Relaxed structures from a DFT study of H at the coincidence interface of Mo(110) with Al-terminated α-Al2O3(0001)

They can include metastable forms and reference structures, such as a clean host or a free molecule. Learned potentials proposed many of the starting structures, and made any amorphous part.

A periodic cell (Al32HMo70O48), relaxed in r2SCAN with the first 27 atoms held:
151
Lattice="6.3667 5.1451 0 -5.4572 7.7176 0 0.1768 0.0924 24.0714" pbc="T T T"
O 5.239 6.445 20.442
O 1.099 3.025 20.467
O 3.167 4.872 20.519
O 0.704 5.77 20.513
O -1.648 6.896 20.548
O 0.429 8.667 20.546
O -2.083 9.647 20.523
O 0.149 11.355 20.457
O -1.373 4.248 20.568
O 2.981 7.551 20.59
O -4.165 8.044 20.561
O 2.474 10.257 20.609
Al -0.515 2.808 21.089
Al 4.003 3.462 21.083
Al -3.272 6.664 21.111
Al 1.34 7.282 21.09
Mo -1.256 5.036 23.339
Mo 3.264 7.663 23.337
Mo 2.335 2.534 23.378
Mo 1.412 5.126 23.393
Mo -4.881 7.73 23.399
Mo 2.358 10.253 23.37
Mo 4.191 5.142 23.454
Mo -2.11 7.685 23.47
Mo -0.348 10.283 23.501
Mo 0.545 7.733 23.584
Mo -0.367 2.527 23.663
Mo 1.31 1.156 1.519
Mo 3.085 3.741 1.485
Mo -2.375 3.757 1.498
Mo 0.39 3.769 1.543
Mo -3.25 6.314 1.478
Mo -0.541 6.303 1.53
Mo 2.197 6.325 1.504
Mo -1.458 8.91 1.544
Mo 1.314 8.893 1.538
Mo 0.395 11.462 1.492
Mo 4.894 6.293 1.571
Mo -1.449 5.03 3.747
Mo 4.016 5.029 3.748
Mo -0.533 2.462 3.755
Mo 2.195 2.459 3.76
Mo 1.287 5.03 3.751
Mo -5.073 7.604 3.757
Mo -2.35 7.601 3.76
Mo 0.377 7.605 3.76
Mo 3.101 7.614 3.764
Mo -0.536 10.183 3.752
Mo 2.196 10.184 3.753
Mo 1.281 1.175 5.976
Mo -2.351 3.75 5.982
Mo 0.377 3.757 5.982
Mo 3.115 3.757 5.991
Mo -3.259 6.324 5.981
Mo -0.526 6.333 5.982
Mo 2.199 6.321 5.975
Mo 4.919 6.318 5.981
Mo -1.449 8.899 5.988
Mo 1.278 8.896 5.996
Mo 0.382 11.46 5.984
Mo -0.536 2.46 8.194
Mo 2.22 2.476 8.206
Mo -1.439 5.046 8.204
Mo 4.009 5.034 8.185
Mo 1.291 5.055 8.207
Mo -5.109 7.601 8.205
Mo -2.345 7.613 8.214
Mo 0.385 7.622 8.181
Mo 3.105 7.602 8.22
Mo -0.529 10.18 8.229
Mo 2.191 10.179 8.212
Mo 1.202 1.137 10.365
Mo -2.339 3.76 10.399
Mo 0.454 3.783 10.383
Mo 2.212 6.3 10.378
Mo -3.234 6.369 10.426
Mo -0.509 6.371 10.427
Mo 0.409 11.47 10.409
Mo 3.105 3.751 10.453
Mo 4.9 6.297 10.488
Mo -1.414 8.892 10.453
Mo 1.319 8.912 10.503
H -1.655 10.242 11.815
Mo 2.098 1.959 12.439
Mo -0.505 2.612 12.36
Mo -1.405 5.045 12.386
Mo 2.336 10.326 12.428
Al 2.962 7.68 12.852
Al 6.053 5.082 13.124
Al 1.666 4.665 13.158
Al -0.941 8.446 13.303
O 0.473 1.554 13.897
O 0.005 4.358 13.935
O 2.305 6.218 13.87
O 4.417 7.625 13.946
O 1.914 8.791 13.938
O -0.223 7.012 14.024
O -2.64 8.375 14.007
O 1.615 11.573 13.963
O 2.441 3.274 14.068
O 4.582 4.984 14.054
O -2.313 5.581 14.068
O -0.404 9.942 14.083
Al 4.074 3.498 14.927
Al -3.256 6.818 14.952
Al 1.277 7.354 14.973
Al -0.564 2.897 15.063
Al 3.788 6.193 15.24
Al -0.849 5.684 15.293
Al 1.013 10.097 15.278
Al 1.95 1.796 15.363
O 3.19 4.687 16.143
O 0.755 5.948 16.145
O -4.099 7.945 16.133
O 0.891 3.049 16.191
O -1.365 4.089 16.164
O 5.31 6.629 16.172
O -1.838 6.944 16.221
O 2.751 7.517 16.159
O 0.494 8.528 16.194
O -1.966 9.846 16.217
O 2.562 10.49 16.178
O 0.022 11.394 16.208
Al 3.412 9.082 17.043
Al 1.622 4.594 17.055
Al 6.151 5.219 17.051
Al -1.113 8.449 17.093
Al -0.447 2.838 17.626
Al 4.101 3.471 17.556
Al -3.183 6.681 17.586
Al 1.365 7.344 17.572
O 0.412 1.423 18.339
O 0.218 4.393 18.347
O 4.762 5.025 18.326
O 2.48 3.38 18.354
O -2.34 5.298 18.399
O 2.222 5.957 18.362
O -0.253 7.215 18.384
O 4.294 7.888 18.378
O -2.523 8.229 18.377
O 2.045 8.873 18.382
O -0.517 9.776 18.373
O 1.576 11.719 18.381
Al 1.912 1.761 19.397
Al -0.792 5.645 19.413
Al 3.761 6.283 19.384
Al 1.003 10.11 19.414
Al 1.651 4.523 19.63
Al 6.167 5.148 19.635
Al -1.103 8.386 19.678
Al 3.473 9.05 19.676

A periodic cell (Al32HMo70O48), relaxed in r2SCAN with the first 27 atoms held:
151
Lattice="6.3667 5.1451 0 -5.4572 7.7176 0 0.1768 0.0924 24.0714" pbc="T T T"
O 5.239 6.445 20.442
O 1.099 3.025 20.467
O 3.167 4.872 20.519
O 0.704 5.77 20.513
O -1.648 6.896 20.548
O 0.429 8.667 20.546
O -2.083 9.647 20.523
O 0.149 11.355 20.457
O -1.373 4.248 20.568
O 2.981 7.551 20.59
O -4.165 8.044 20.561
O 2.474 10.257 20.609
Al -0.515 2.808 21.089
Al 4.003 3.462 21.083
Al -3.272 6.664 21.111
Al 1.34 7.282 21.09
Mo -1.256 5.036 23.339
Mo 3.264 7.663 23.337
Mo 2.335 2.534 23.378
Mo 1.412 5.126 23.393
Mo -4.881 7.73 23.399
Mo 2.358 10.253 23.37
Mo 4.191 5.142 23.454
Mo -2.11 7.685 23.47
Mo -0.348 10.283 23.501
Mo 0.545 7.733 23.584
Mo -0.367 2.527 23.663
Mo 1.313 1.155 1.519
Mo 3.089 3.741 1.485
Mo -2.372 3.757 1.498
Mo 0.393 3.769 1.543
Mo -3.247 6.313 1.478
Mo -0.537 6.302 1.531
Mo 2.201 6.325 1.503
Mo -1.454 8.91 1.545
Mo 1.317 8.892 1.538
Mo 0.398 11.462 1.492
Mo 4.898 6.292 1.571
Mo -1.442 5.03 3.747
Mo 4.024 5.027 3.749
Mo -0.525 2.462 3.754
Mo 2.203 2.458 3.76
Mo 1.297 5.029 3.751
Mo -5.065 7.603 3.756
Mo -2.342 7.602 3.76
Mo 0.385 7.603 3.759
Mo 3.111 7.613 3.765
Mo -0.527 10.183 3.752
Mo 2.204 10.183 3.752
Mo 1.291 1.175 5.972
Mo -2.34 3.748 5.982
Mo 0.389 3.754 5.982
Mo 3.129 3.755 5.993
Mo -3.247 6.321 5.982
Mo -0.513 6.329 5.981
Mo 2.211 6.321 5.976
Mo 4.93 6.314 5.982
Mo -1.437 8.896 5.984
Mo 1.291 8.893 5.996
Mo 0.394 11.456 5.987
Mo -0.521 2.462 8.195
Mo 2.24 2.47 8.204
Mo -1.428 5.048 8.205
Mo 4.027 5.03 8.189
Mo 1.313 5.05 8.207
Mo -5.092 7.602 8.207
Mo -2.336 7.617 8.2
Mo 0.401 7.62 8.178
Mo 3.126 7.597 8.218
Mo -0.51 10.18 8.229
Mo 2.207 10.171 8.221
Mo 1.212 1.132 10.362
Mo -2.314 3.764 10.402
Mo 0.483 3.777 10.38
Mo 2.225 6.304 10.381
Mo -3.201 6.381 10.44
Mo -0.49 6.378 10.409
Mo -1.425 8.906 10.447
Mo 0.404 11.476 10.409
Mo 3.135 3.697 10.491
Mo 4.904 6.293 10.493
Mo 1.359 8.883 10.489
H 0.681 10.119 11.779
Mo 2.127 1.97 12.401
Mo -0.475 2.622 12.365
Mo -1.337 5.064 12.371
Mo 2.437 10.385 12.494
Al 2.956 7.706 12.862
Al 1.687 4.672 13.151
Al 6.051 5.122 13.152
Al -0.964 8.462 13.305
O 0.013 4.374 13.937
O 2.299 6.231 13.871
O 4.416 7.637 13.938
O 0.447 1.579 13.954
O -2.368 5.599 14
O -0.247 7.012 14.017
O -2.657 8.385 14.006
O 1.902 8.797 13.958
O 1.607 11.6 13.977
O 2.448 3.277 14.051
O 4.574 4.996 14.064
O -0.413 9.946 14.094
Al 4.068 3.503 14.928
Al -3.266 6.838 14.963
Al 1.265 7.358 14.971
Al -0.567 2.893 15.064
Al 3.779 6.201 15.248
Al 1.935 1.807 15.35
Al -0.85 5.683 15.286
Al 1.005 10.094 15.279
O -1.381 4.102 16.14
O 3.182 4.69 16.144
O 0.748 5.952 16.142
O -4.102 7.954 16.145
O 0.883 3.059 16.195
O 5.296 6.639 16.188
O -1.844 6.94 16.206
O 2.742 7.521 16.163
O 0.483 8.528 16.196
O -1.979 9.849 16.216
O 2.559 10.496 16.173
O 0.016 11.396 16.211
Al 3.408 9.086 17.041
Al 1.615 4.598 17.055
Al 6.144 5.221 17.055
Al -1.123 8.453 17.091
Al -0.447 2.834 17.63
Al 4.095 3.472 17.556
Al -3.19 6.682 17.587
Al 1.36 7.347 17.572
O 0.411 1.421 18.344
O 0.213 4.394 18.346
O 4.758 5.025 18.328
O 2.476 3.381 18.356
O -2.343 5.3 18.396
O 2.218 5.959 18.362
O -0.258 7.215 18.382
O 4.292 7.893 18.377
O -2.525 8.228 18.375
O 2.042 8.876 18.381
O -0.522 9.777 18.372
O 1.571 11.718 18.382
Al 1.911 1.762 19.398
Al -0.794 5.646 19.413
Al 3.759 6.284 19.385
Al 1.001 10.111 19.414
Al 1.65 4.523 19.631
Al 6.166 5.148 19.637
Al -1.103 8.386 19.678
Al 3.472 9.051 19.675

A periodic cell (Al32HMo70O48), relaxed in r2SCAN with the first 27 atoms held:
151
Lattice="6.3667 5.1451 0 -5.4572 7.7176 0 0.1768 0.0924 24.0714" pbc="T T T"
O 5.239 6.445 20.442
O 1.099 3.025 20.467
O 3.167 4.872 20.519
O 0.704 5.77 20.513
O -1.648 6.896 20.548
O 0.429 8.667 20.546
O -2.083 9.647 20.523
O 0.149 11.355 20.457
O -1.373 4.248 20.568
O 2.981 7.551 20.59
O -4.165 8.044 20.561
O 2.474 10.257 20.609
Al -0.515 2.808 21.089
Al 4.003 3.462 21.083
Al -3.272 6.664 21.111
Al 1.34 7.282 21.09
Mo -1.256 5.036 23.339
Mo 3.264 7.663 23.337
Mo 2.335 2.534 23.378
Mo 1.412 5.126 23.393
Mo -4.881 7.73 23.399
Mo 2.358 10.253 23.37
Mo 4.191 5.142 23.454
Mo -2.11 7.685 23.47
Mo -0.348 10.283 23.501
Mo 0.545 7.733 23.584
Mo -0.367 2.527 23.663
Mo 1.306 1.15 1.519
Mo -2.379 3.75 1.499
Mo 3.081 3.734 1.486
Mo 0.386 3.763 1.544
Mo -3.253 6.308 1.479
Mo -0.544 6.296 1.53
Mo 2.193 6.319 1.504
Mo -1.461 8.904 1.545
Mo 1.31 8.887 1.54
Mo 0.391 11.457 1.493
Mo 4.89 6.286 1.57
Mo -1.457 5.02 3.747
Mo 4.01 5.017 3.749
Mo 2.189 2.449 3.76
Mo -0.538 2.452 3.756
Mo 1.282 5.019 3.753
Mo -5.08 7.593 3.757
Mo -2.357 7.591 3.759
Mo 0.371 7.593 3.76
Mo 3.096 7.601 3.766
Mo -0.541 10.173 3.753
Mo 2.19 10.172 3.753
Mo 1.269 1.158 5.976
Mo -2.359 3.73 5.984
Mo 0.366 3.738 5.981
Mo 3.105 3.738 5.993
Mo -3.267 6.307 5.981
Mo -0.534 6.315 5.982
Mo 2.188 6.303 5.981
Mo 4.907 6.299 5.985
Mo -1.458 8.882 5.984
Mo 1.271 8.877 5.995
Mo 0.372 11.441 5.986
Mo -0.555 2.438 8.207
Mo 2.203 2.452 8.202
Mo -1.453 5.024 8.203
Mo 1.279 5.033 8.212
Mo 3.998 5.009 8.188
Mo -5.12 7.578 8.206
Mo -2.363 7.593 8.203
Mo 0.373 7.603 8.18
Mo 3.091 7.578 8.226
Mo -0.537 10.157 8.231
Mo 2.183 10.155 8.212
Mo 1.194 1.115 10.362
Mo -2.36 3.739 10.406
Mo 0.435 3.766 10.381
Mo -3.239 6.347 10.415
Mo 2.178 6.29 10.374
Mo -0.531 6.36 10.423
Mo 0.411 11.424 10.435
Mo 3.088 3.664 10.488
Mo 4.882 6.281 10.516
Mo -1.45 8.886 10.453
Mo 1.293 8.893 10.506
H 4.549 4.555 11.489
Mo 2.123 1.971 12.396
Mo -0.491 2.614 12.371
Mo -1.42 5.043 12.383
Mo 2.313 10.315 12.429
Al 2.974 7.682 12.854
Al 1.67 4.672 13.152
Al 6.086 5.128 13.178
Al -0.934 8.474 13.287
O 0.008 4.36 13.92
O 2.307 6.225 13.863
O 1.923 8.799 13.939
O 0.457 1.583 13.959
O 2.458 3.282 14.039
O -0.222 7.032 14.017
O 4.418 7.637 13.954
O -2.64 8.39 13.99
O 1.627 11.587 13.962
O 4.595 5.005 14.065
O -2.305 5.59 14.068
O -0.39 9.959 14.084
Al 4.078 3.509 14.92
Al -3.244 6.831 14.947
Al 1.276 7.363 14.968
Al -0.558 2.9 15.069
Al 1.947 1.805 15.345
Al -0.846 5.693 15.288
Al 3.791 6.205 15.251
Al 1.015 10.106 15.289
O 3.19 4.693 16.14
O 0.757 5.954 16.138
O -4.094 7.951 16.131
O 0.898 3.061 16.191
O -1.361 4.098 16.162
O 5.306 6.642 16.191
O -1.834 6.953 16.217
O 2.75 7.525 16.158
O 0.496 8.535 16.195
O -1.967 9.854 16.208
O 2.566 10.497 16.178
O 0.024 11.403 16.21
Al 3.417 9.089 17.043
Al 1.621 4.599 17.053
Al 6.156 5.226 17.054
Al -1.115 8.457 17.089
Al -0.446 2.841 17.626
Al 4.1 3.477 17.553
Al -3.182 6.685 17.582
Al 1.365 7.35 17.571
O 0.415 1.426 18.341
O 0.219 4.396 18.347
O 4.763 5.027 18.327
O 2.482 3.383 18.354
O -2.34 5.303 18.398
O 2.222 5.961 18.36
O -0.252 7.218 18.383
O 4.295 7.893 18.38
O -2.522 8.233 18.376
O 2.046 8.878 18.381
O -0.518 9.78 18.37
O 1.577 11.722 18.381
Al 1.913 1.763 19.396
Al -0.792 5.646 19.412
Al 3.761 6.285 19.383
Al 1.003 10.112 19.412
Al 1.651 4.523 19.629
Al 6.167 5.149 19.636
Al -1.103 8.386 19.676
Al 3.473 9.051 19.675

A periodic cell (Al32HMo70O48), relaxed in r2SCAN with the first 27 atoms held:
151
Lattice="6.3667 5.1451 0 -5.4572 7.7176 0 0.1768 0.0924 24.0714" pbc="T T T"
O 5.239 6.445 20.442
O 1.099 3.025 20.467
O 3.167 4.872 20.519
O 0.704 5.77 20.513
O -1.648 6.896 20.548
O 0.429 8.667 20.546
O -2.083 9.647 20.523
O 0.149 11.355 20.457
O -1.373 4.248 20.568
O 2.981 7.551 20.59
O -4.165 8.044 20.561
O 2.474 10.257 20.609
Al -0.515 2.808 21.089
Al 4.003 3.462 21.083
Al -3.272 6.664 21.111
Al 1.34 7.282 21.09
Mo -1.256 5.036 23.339
Mo 3.264 7.663 23.337
Mo 2.335 2.534 23.378
Mo 1.412 5.126 23.393
Mo -4.881 7.73 23.399
Mo 2.358 10.253 23.37
Mo 4.191 5.142 23.454
Mo -2.11 7.685 23.47
Mo -0.348 10.283 23.501
Mo 0.545 7.733 23.584
Mo -0.367 2.527 23.663
Mo 1.309 1.152 1.519
Mo 3.084 3.737 1.486
Mo -2.377 3.753 1.499
Mo 0.389 3.765 1.544
Mo -3.251 6.31 1.478
Mo -0.541 6.298 1.53
Mo 2.196 6.322 1.504
Mo -1.459 8.906 1.545
Mo 1.312 8.889 1.539
Mo 0.394 11.459 1.493
Mo 4.893 6.289 1.57
Mo -1.45 5.024 3.749
Mo -0.533 2.456 3.756
Mo 2.195 2.453 3.76
Mo 1.287 5.023 3.752
Mo 4.014 5.022 3.75
Mo -5.074 7.597 3.759
Mo -2.351 7.594 3.759
Mo 0.376 7.597 3.761
Mo 3.1 7.607 3.766
Mo -0.536 10.178 3.753
Mo 2.195 10.176 3.753
Mo 1.277 1.164 5.975
Mo -2.353 3.738 5.984
Mo 0.376 3.743 5.984
Mo 3.112 3.746 5.993
Mo -3.261 6.313 5.982
Mo -0.526 6.32 5.982
Mo 2.196 6.311 5.979
Mo 4.915 6.308 5.985
Mo -1.452 8.89 5.984
Mo 1.278 8.885 5.996
Mo 0.379 11.447 5.987
Mo -0.535 2.447 8.202
Mo 2.226 2.456 8.207
Mo -1.441 5.031 8.202
Mo 1.292 5.043 8.213
Mo 4.01 5.017 8.184
Mo -5.111 7.591 8.208
Mo -2.35 7.595 8.2
Mo 0.383 7.61 8.182
Mo 3.103 7.587 8.229
Mo -0.528 10.167 8.232
Mo 2.187 10.163 8.214
Mo 1.223 1.116 10.359
Mo -2.342 3.751 10.401
Mo 0.455 3.766 10.378
Mo -3.232 6.347 10.418
Mo 2.196 6.298 10.39
Mo -0.517 6.361 10.424
Mo 0.419 11.427 10.425
Mo 3.117 3.672 10.498
Mo 4.919 6.287 10.511
Mo -1.437 8.892 10.458
Mo 1.311 8.893 10.51
H 3.454 5.356 11.47
Mo 2.133 1.971 12.4
Mo -0.476 2.603 12.365
Mo -1.405 5.043 12.382
Mo 2.333 10.327 12.43
Al 2.959 7.702 12.864
Al 1.655 4.666 13.172
Al 6.07 5.113 13.158
Al -0.933 8.473 13.288
O 0.003 4.364 13.936
O 2.3 6.226 13.858
O 4.419 7.63 13.938
O 0.456 1.577 13.954
O 2.453 3.282 14.047
O -0.225 7.029 14.019
O -2.639 8.389 13.993
O 1.917 8.803 13.951
O 1.624 11.587 13.961
O 4.584 4.996 14.059
O -2.309 5.589 14.063
O -0.393 9.957 14.088
Al 4.076 3.504 14.924
Al -3.247 6.831 14.946
Al 1.272 7.361 14.972
Al -0.562 2.894 15.066
Al 3.787 6.199 15.247
Al 1.943 1.802 15.347
Al -0.849 5.689 15.289
Al 1.015 10.103 15.285
O 3.187 4.691 16.14
O 0.754 5.952 16.14
O -4.096 7.949 16.132
O 0.894 3.057 16.192
O -1.366 4.093 16.16
O 5.302 6.636 16.186
O -1.836 6.95 16.217
O 2.749 7.52 16.157
O 0.494 8.533 16.198
O -1.97 9.852 16.21
O 2.565 10.496 16.179
O 0.022 11.401 16.21
Al 3.413 9.086 17.043
Al 1.619 4.597 17.054
Al 6.154 5.224 17.053
Al -1.117 8.455 17.09
Al -0.448 2.84 17.625
Al 4.1 3.475 17.555
Al -3.184 6.683 17.582
Al 1.363 7.348 17.572
O 0.413 1.425 18.34
O 0.217 4.395 18.347
O 4.761 5.026 18.327
O 2.48 3.382 18.354
O -2.34 5.301 18.398
O 2.221 5.96 18.361
O -0.254 7.216 18.384
O 4.293 7.891 18.38
O -2.523 8.232 18.376
O 2.045 8.876 18.381
O -0.519 9.779 18.371
O 1.576 11.721 18.381
Al 1.912 1.763 19.396
Al -0.793 5.646 19.412
Al 3.761 6.284 19.383
Al 1.003 10.111 19.413
Al 1.651 4.523 19.63
Al 6.167 5.148 19.635
Al -1.103 8.386 19.677
Al 3.473 9.051 19.675

A periodic cell (Al32HMo70O48), relaxed in r2SCAN with the first 27 atoms held:
151
Lattice="6.3667 5.1451 0 -5.4572 7.7176 0 0.1768 0.0924 24.0714" pbc="T T T"
O 5.239 6.445 20.442
O 1.099 3.025 20.467
O 3.167 4.872 20.519
O 0.704 5.77 20.513
O -1.648 6.896 20.548
O 0.429 8.667 20.546
O -2.083 9.647 20.523
O 0.149 11.355 20.457
O -1.373 4.248 20.568
O 2.981 7.551 20.59
O -4.165 8.044 20.561
O 2.474 10.257 20.609
Al -0.515 2.808 21.089
Al 4.003 3.462 21.083
Al -3.272 6.664 21.111
Al 1.34 7.282 21.09
Mo -1.256 5.036 23.339
Mo 3.264 7.663 23.337
Mo 2.335 2.534 23.378
Mo 1.412 5.126 23.393
Mo -4.881 7.73 23.399
Mo 2.358 10.253 23.37
Mo 4.191 5.142 23.454
Mo -2.11 7.685 23.47
Mo -0.348 10.283 23.501
Mo 0.545 7.733 23.584
Mo -0.367 2.527 23.663
Mo 1.31 1.15 1.519
Mo 3.086 3.735 1.486
Mo -2.375 3.751 1.498
Mo 0.39 3.764 1.544
Mo -3.249 6.308 1.477
Mo -0.541 6.297 1.53
Mo 2.197 6.32 1.502
Mo -1.457 8.904 1.544
Mo 1.314 8.887 1.539
Mo 0.395 11.457 1.492
Mo 4.894 6.287 1.569
Mo -1.447 5.021 3.746
Mo 4.018 5.019 3.749
Mo 2.198 2.45 3.759
Mo -0.529 2.453 3.754
Mo 1.291 5.021 3.751
Mo -5.07 7.595 3.755
Mo -2.348 7.592 3.76
Mo 0.38 7.594 3.759
Mo 3.105 7.604 3.766
Mo -0.534 10.173 3.752
Mo 2.197 10.173 3.751
Mo 1.283 1.161 5.974
Mo -2.348 3.733 5.981
Mo 0.381 3.74 5.982
Mo 3.12 3.741 5.99
Mo -3.254 6.31 5.982
Mo -0.521 6.316 5.982
Mo 2.202 6.306 5.977
Mo 4.921 6.3 5.981
Mo -1.446 8.885 5.985
Mo 1.283 8.882 5.996
Mo 0.385 11.443 5.984
Mo -0.529 2.442 8.192
Mo 2.23 2.452 8.206
Mo -1.429 5.028 8.206
Mo 1.306 5.031 8.205
Mo 4.016 5.011 8.186
Mo -5.106 7.583 8.207
Mo -2.346 7.597 8.203
Mo 0.39 7.606 8.177
Mo 3.115 7.58 8.217
Mo -0.526 10.164 8.233
Mo 2.199 10.157 8.215
Mo 1.209 1.111 10.366
Mo -2.325 3.731 10.393
Mo 0.471 3.753 10.382
Mo -3.23 6.344 10.412
Mo -0.508 6.321 10.409
Mo 2.226 6.264 10.372
Mo 0.4 11.44 10.413
Mo 3.127 3.69 10.489
Mo 4.903 6.268 10.494
Mo -1.45 8.896 10.488
Mo 1.344 8.904 10.494
H -0.201 8.115 11.61
Mo 2.1 1.979 12.408
Mo -0.487 2.59 12.366
Mo -1.399 5.026 12.373
Mo 2.359 10.327 12.423
Al 2.962 7.683 12.851
Al 6.055 5.102 13.15
Al 1.675 4.675 13.151
Al -0.971 8.487 13.366
O 0.009 4.371 13.926
O 2.3 6.228 13.873
O 4.414 7.636 13.944
O 1.907 8.8 13.934
O 0.451 1.575 13.955
O -0.231 7.038 14.021
O -2.659 8.386 14.005
O 1.619 11.58 13.955
O 2.448 3.28 14.051
O 4.581 5.001 14.069
O -2.311 5.593 14.052
O -0.404 9.973 14.089
Al 4.064 3.516 14.933
Al -3.258 6.82 14.952
Al 1.274 7.366 14.971
Al -0.564 2.901 15.063
Al 3.785 6.207 15.249
Al -0.85 5.691 15.283
Al 1.011 10.11 15.281
Al 1.934 1.803 15.355
O 3.184 4.696 16.146
O 0.752 5.958 16.141
O -4.101 7.947 16.136
O 0.89 3.062 16.193
O -1.369 4.099 16.156
O 5.301 6.643 16.189
O -1.84 6.951 16.214
O 2.746 7.528 16.16
O 0.489 8.54 16.191
O -1.975 9.852 16.212
O 2.562 10.497 16.174
O 0.018 11.403 16.213
Al 3.413 9.09 17.043
Al 1.615 4.602 17.055
Al 6.149 5.226 17.055
Al -1.118 8.456 17.092
Al -0.449 2.84 17.625
Al 4.098 3.476 17.559
Al -3.186 6.687 17.584
Al 1.363 7.35 17.572
O 0.412 1.425 18.341
O 0.216 4.396 18.347
O 4.76 5.028 18.329
O 2.478 3.383 18.355
O -2.342 5.303 18.397
O 2.22 5.962 18.362
O -0.255 7.219 18.382
O 4.293 7.894 18.38
O -2.525 8.233 18.377
O 2.043 8.878 18.381
O -0.52 9.78 18.372
O 1.574 11.721 18.381
Al 1.911 1.763 19.397
Al -0.793 5.646 19.412
Al 3.76 6.285 19.385
Al 1.003 10.112 19.413
Al 1.651 4.523 19.631
Al 6.166 5.148 19.637
Al -1.103 8.386 19.678
Al 3.472 9.051 19.676

A periodic cell (Al32HMo70O48), relaxed in r2SCAN with the first 27 atoms held:
151
Lattice="6.3667 5.1451 0 -5.4572 7.7176 0 0.1768 0.0924 24.0714" pbc="T T T"
O 5.239 6.445 20.442
O 1.099 3.025 20.467
O 3.167 4.872 20.519
O 0.704 5.77 20.513
O -1.648 6.896 20.548
O 0.429 8.667 20.546
O -2.083 9.647 20.523
O 0.149 11.355 20.457
O -1.373 4.248 20.568
O 2.981 7.551 20.59
O -4.165 8.044 20.561
O 2.474 10.257 20.609
Al -0.515 2.808 21.089
Al 4.003 3.462 21.083
Al -3.272 6.664 21.111
Al 1.34 7.282 21.09
Mo -1.256 5.036 23.339
Mo 3.264 7.663 23.337
Mo 2.335 2.534 23.378
Mo 1.412 5.126 23.393
Mo -4.881 7.73 23.399
Mo 2.358 10.253 23.37
Mo 4.191 5.142 23.454
Mo -2.11 7.685 23.47
Mo -0.348 10.283 23.501
Mo 0.545 7.733 23.584
Mo -0.367 2.527 23.663
Mo 1.311 1.156 1.519
Mo 3.087 3.742 1.486
Mo -2.374 3.757 1.499
Mo 0.391 3.769 1.544
Mo -3.248 6.314 1.479
Mo -0.539 6.303 1.532
Mo 2.198 6.326 1.504
Mo -1.456 8.911 1.545
Mo 1.315 8.893 1.539
Mo 0.397 11.463 1.493
Mo 4.895 6.293 1.571
Mo -1.445 5.033 3.747
Mo 4.019 5.031 3.75
Mo -0.528 2.465 3.755
Mo 2.199 2.462 3.76
Mo 1.292 5.033 3.753
Mo -5.069 7.606 3.757
Mo -2.347 7.604 3.761
Mo 0.382 7.607 3.76
Mo 3.106 7.616 3.765
Mo -0.532 10.185 3.754
Mo 2.2 10.185 3.754
Mo 1.286 1.179 5.977
Mo -2.345 3.753 5.985
Mo 0.383 3.76 5.982
Mo 3.122 3.76 5.994
Mo -3.252 6.327 5.982
Mo -0.52 6.337 5.985
Mo 2.204 6.324 5.978
Mo 4.922 6.319 5.985
Mo -1.443 8.904 5.987
Mo 1.286 8.899 5.997
Mo 0.388 11.462 5.983
Mo -0.528 2.465 8.197
Mo 2.23 2.485 8.206
Mo 4.022 5.037 8.189
Mo -1.432 5.053 8.206
Mo 1.3 5.058 8.213
Mo -5.089 7.61 8.2
Mo -2.336 7.622 8.214
Mo 0.394 7.628 8.186
Mo 3.113 7.605 8.223
Mo -0.514 10.184 8.226
Mo 2.202 10.184 8.218
Mo 1.206 1.132 10.365
Mo -2.325 3.762 10.403
Mo 0.453 3.787 10.383
Mo 2.221 6.299 10.381
Mo -3.215 6.375 10.426
Mo -0.498 6.386 10.433
Mo 0.421 11.466 10.425
Mo 3.116 3.728 10.475
Mo 4.899 6.3 10.487
Mo -1.416 8.923 10.473
Mo 1.348 8.907 10.508
H -0.963 10.567 11.506
Mo 2.09 1.975 12.41
Mo -0.488 2.606 12.368
Mo -1.392 5.059 12.39
Mo 2.373 10.33 12.436
Al 2.963 7.679 12.854
Al 6.058 5.09 13.139
Al 1.669 4.667 13.151
Al -0.959 8.445 13.3
O 0.458 1.56 13.937
O 0.006 4.354 13.932
O 2.302 6.217 13.869
O 4.417 7.624 13.943
O 1.91 8.789 13.936
O 2.447 3.272 14.049
O -0.232 7.007 14.018
O -2.655 8.373 13.998
O 1.616 11.57 13.961
O 4.581 4.985 14.057
O -2.32 5.576 14.069
O -0.408 9.937 14.083
Al 4.071 3.494 14.923
Al -3.259 6.819 14.953
Al 1.271 7.352 14.968
Al -0.564 2.889 15.065
Al 3.785 6.191 15.243
Al -0.853 5.68 15.295
Al 1.01 10.093 15.273
Al 1.942 1.792 15.351
O 3.186 4.683 16.141
O 0.752 5.945 16.142
O -4.1 7.941 16.137
O 0.891 3.049 16.191
O -1.368 4.086 16.162
O 5.302 6.629 16.181
O -1.841 6.943 16.219
O 2.746 7.515 16.158
O 0.49 8.525 16.191
O -1.974 9.843 16.212
O 2.559 10.487 16.178
O 0.019 11.391 16.206
Al 3.409 9.08 17.042
Al 1.618 4.591 17.053
Al 6.148 5.216 17.052
Al -1.118 8.449 17.09
Al -0.449 2.836 17.626
Al 4.097 3.47 17.553
Al -3.187 6.68 17.585
Al 1.362 7.343 17.57
O 0.411 1.421 18.341
O 0.216 4.391 18.347
O 4.76 5.022 18.326
O 2.479 3.378 18.354
O -2.342 5.298 18.398
O 2.221 5.956 18.361
O -0.255 7.213 18.383
O 4.292 7.888 18.379
O -2.525 8.228 18.377
O 2.043 8.872 18.381
O -0.519 9.775 18.371
O 1.574 11.717 18.381
Al 1.911 1.761 19.396
Al -0.793 5.645 19.412
Al 3.76 6.283 19.383
Al 1.002 10.11 19.412
Al 1.651 4.523 19.629
Al 6.166 5.148 19.635
Al -1.103 8.385 19.677
Al 3.473 9.05 19.675
